Relaxed crystal structures

Cu2TiTe3 (Imm2), relaxed in r2SCAN:
{"group": "Imm2", "cell": {"a": 12.572, "b": 4.283, "c": 6.058}, "sites": [["Ti", "2a", 0, 0, 0], ["Cu", "4c", 0.3304, 0, 0.0186], ["Te", "2b", 0, 0.5, 0.2693], ["Te", "4c", 0.1695, 0, 0.7546]]}

Cu2GeSe3 (Cc), no spin, relaxed in r2SCAN:
{"group": "Cc", "cell": {"a": 6.784, "b": 11.822, "c": 6.826, "beta": 109.16}, "sites": [["Ge", "4a", 0, 0.087, 0], ["Cu", "4a", 0.023, 0.4157, 0.02], ["Cu", "4a", 0.0109, 0.7522, 0.0169], ["Se", "4a", 0.1431, 0.0848, 0.3883], ["Se", "4a", 0.1297, 0.4151, 0.3918], ["Se", "4a", 0.1376, 0.7503, 0.3873]]}
